Relaxed structures: Fm-3m Al(110) on P-1 Fe3Al2Si3(001)

5 cells of Al(110) on 2 of Fe3Al2Si3(001), with [1-11] along [110]; the film is strained by +2.7% and −2.4% in the plane and +0.2% along its normal. The learned potential PET-MAD placed the film on the substrate, for up to three pairs of terminations. DFT then relaxed up to 6 Å on each side of the interface, with the rest of the substrate held and the rest of the film rigid, and the same atoms of each slab alone.

The interface (Al77Fe48Si48), relaxed in r2SCAN+rVV10:
173
Lattice="3.4 6.1499 0 -5.7114 6.1499 0 0 0 53.76" pbc="T T F"
Al 0.603 2.809 7.188
Al -0.553 8.959 7.188
Fe -1.68 2.778 7.674
Fe -2.836 8.928 7.674
Si -0.65 4.795 8.007
Si -1.805 10.945 8.007
Fe -2.844 4.819 8.747
Fe 1.712 4.819 8.747
Al -0.765 1.001 8.877
Al -1.92 7.151 8.877
Si -4.086 8.781 9.543
Si 0.47 8.781 9.543
Fe -0.671 3.541 10.027
Fe -1.827 9.691 10.027
Si -4.078 5.757 10.284
Si 0.477 5.757 10.284
Si -1.801 5.315 10.786
Si 2.755 5.315 10.786
Fe 0.541 1.337 11.144
Fe -0.615 7.487 11.144
Si -1.701 2.232 11.625
Si -2.857 8.382 11.625
Al 0.503 3.814 12.097
Al -0.653 9.964 12.097
Fe -3.003 6.224 12.373
Fe 1.553 6.224 12.373
Si -5.217 6.428 13.185
Si -0.662 6.428 13.185
Al -1.982 4.413 13.617
Fe -4.009 8.356 13.566
Fe 0.547 8.356 13.566
Al -3.138 10.563 13.617
Al -0.571 2.453 14.289
Fe -4.256 4.66 14.34
Fe 0.299 4.66 14.34
Al -1.727 8.603 14.289
Si -3.048 6.588 14.721
Si 1.508 6.588 14.721
Fe -5.267 6.785 15.533
Fe -0.712 6.785 15.533
Al 1.511 3.068 15.804
Al 0.356 9.218 15.804
Si -0.83 4.636 16.317
Si -1.985 10.786 16.317
Fe -3.093 5.513 16.768
Fe 1.463 5.513 16.768
Si -0.777 1.515 17.133
Si -1.932 7.665 17.133
Si -4.207 7.282 17.571
Si 0.349 7.282 17.571
Fe -1.891 3.284 17.935
Fe -3.046 9.433 17.935
Si 0.402 4.161 18.387
Si -0.754 10.311 18.387
Al -1.939 5.729 18.9
Al 2.616 5.729 18.9
Fe 0.283 2.012 19.171
Fe -0.872 8.162 19.171
Si -1.936 2.209 19.982
Si -3.092 8.359 19.982
Fe -0.728 4.137 20.364
Al -4.412 6.343 20.415
Al 0.143 6.343 20.415
Fe -1.883 10.287 20.364
Al -3.001 4.384 21.086
Al 1.554 4.384 21.086
Fe -2.131 6.59 21.137
Fe 2.425 6.59 21.137
Si 0.234 2.368 21.519
Si -0.922 8.518 21.519
Fe -1.986 2.566 22.33
Fe -3.142 8.716 22.33
Al -0.919 4.999 22.601
Al -2.075 11.149 22.601
Si -3.26 6.566 23.115
Si 1.296 6.566 23.115
Fe 0.188 1.294 23.566
Fe -0.967 7.444 23.566
Si 1.349 3.446 23.93
Si 0.193 9.596 23.93
Si -0.926 3.062 24.368
Si -2.082 9.212 24.368
Fe -4.321 5.214 24.733
Fe 0.235 5.214 24.733
Si -2.029 6.092 25.184
Si 2.527 6.092 25.184
Al -4.37 7.659 25.697
Al 0.186 7.659 25.697
Fe -2.147 3.942 25.968
Fe -3.302 10.092 25.968
Si 0.189 4.14 26.78
Si -0.966 10.29 26.78
Al -1.131 2.124 27.212
Fe -3.158 6.067 27.161
Fe 1.398 6.068 27.161
Al -2.287 8.274 27.212
Fe 1.151 2.371 27.935
Al -5.431 6.314 27.884
Al -0.876 6.315 27.884
Fe -0.005 8.521 27.935
Si -2.196 4.299 28.316
Si 2.359 4.299 28.316
Fe 0.142 4.503 29.142
Fe -1.003 10.652 29.132
Al -3.337 6.939 29.395
Al 1.203 6.922 29.394
Si -0.003 2.35 29.875
Si -1.131 8.507 29.904
Fe -2.234 3.23 30.372
Fe -3.382 9.379 30.355
Si -2.22 11.539 30.714
Si -1.053 5.378 30.765
Si -3.341 4.995 31.147
Si 1.226 4.989 31.167
Fe 2.385 7.143 31.493
Fe -2.165 7.163 31.538
Si -4.495 8.02 31.895
Si 0.088 8.023 31.968
Al -2.221 9.631 32.524
Al -1.094 3.445 32.573
Fe -4.52 5.865 32.776
Fe 0.074 5.876 32.818
Si 2.398 5.808 33.467
Si -2.11 5.86 33.451
Fe 0.003 1.729 33.859
Fe -1.129 8.001 33.98
Al -3.529 4 34.113
Al -3.451 7.821 34.211
Al 0.746 4.021 34.368
Al 1.172 7.822 34.406
Al -2.504 9.865 35.413
Al -4.753 5.994 35.477
Al -0.599 6.161 35.474
Al -0.166 2.041 36.17
Al -0.441 8.717 36.598
Al -1.621 4.169 36.816
Al 1.709 5.687 36.753
Al -3.148 7.72 36.989
Al -0.916 6.547 38.214
Al -2.454 10.181 38.225
Al -3.538 5.343 38.257
Al 1.584 7.897 38.311
Al 0.692 3.033 38.37
Al 1.156 5.412 39.635
Al 0.227 0.468 39.677
Al -1.408 4.188 39.687
Al -2.981 7.805 39.725
Al -0.475 9.039 39.718
Al 0.669 2.914 41.124
Al -3.438 5.374 41.124
Al -0.935 6.604 41.124
Al 1.567 7.834 41.124
Al -2.54 10.294 41.124
Al 0.22 0.453 42.563
Al -1.385 4.143 42.563
Al 1.118 5.373 42.563
Al -2.989 7.833 42.563
Al -0.487 9.063 42.563
Al 0.669 2.913 43.934
Al -3.438 5.372 43.934
Al -0.935 6.602 43.934
Al 1.567 7.832 43.934
Al -2.54 10.292 43.934
Al 0.217 0.451 45.403
Al -1.388 4.14 45.403
Al 1.115 5.37 45.403
Al -2.992 7.83 45.403
Al -0.49 9.06 45.403
Al 0.666 2.908 46.717
Al -3.441 5.368 46.717
Al -0.938 6.598 46.717
Al 1.564 7.828 46.717
Al -2.543 10.288 46.717

The strained slab of Fm-3m Al(110) alone (Al45), relaxed in r2SCAN+rVV10:
45
Lattice="3.4 6.1499 0 -5.7114 6.1499 0 0 0 25.6" pbc="T T F"
Al 0.715 2.924 7.151
Al -3.392 5.384 7.151
Al -0.89 6.614 7.151
Al 1.613 7.844 7.151
Al -2.494 10.304 7.151
Al -1.339 4.154 8.516
Al 1.164 5.384 8.516
Al -5.445 6.614 8.516
Al -2.943 7.844 8.516
Al -0.441 9.074 8.516
Al 0.715 2.924 9.943
Al -3.392 5.384 9.943
Al -0.89 6.614 9.943
Al 1.613 7.844 9.943
Al -2.494 10.304 9.943
Al -1.339 4.154 11.32
Al 1.163 5.384 11.32
Al -5.446 6.614 11.32
Al -2.943 7.844 11.32
Al -0.441 9.074 11.32
Al 0.715 2.925 12.795
Al -3.392 5.385 12.795
Al -0.89 6.615 12.795
Al 1.612 7.845 12.795
Al -2.494 10.305 12.795
Al -1.339 4.154 14.234
Al 1.163 5.384 14.234
Al -5.446 6.614 14.234
Al -2.944 7.844 14.234
Al -0.442 9.074 14.234
Al 0.715 2.924 15.605
Al -3.392 5.383 15.605
Al -0.89 6.613 15.605
Al 1.612 7.843 15.605
Al -2.495 10.303 15.605
Al -1.342 4.151 17.074
Al 1.16 5.381 17.074
Al -5.449 6.611 17.074
Al -2.947 7.841 17.074
Al -0.445 9.071 17.074
Al 0.712 2.919 18.388
Al -3.395 5.379 18.388
Al -0.893 6.609 18.388
Al 1.61 7.839 18.388
Al -2.497 10.299 18.388
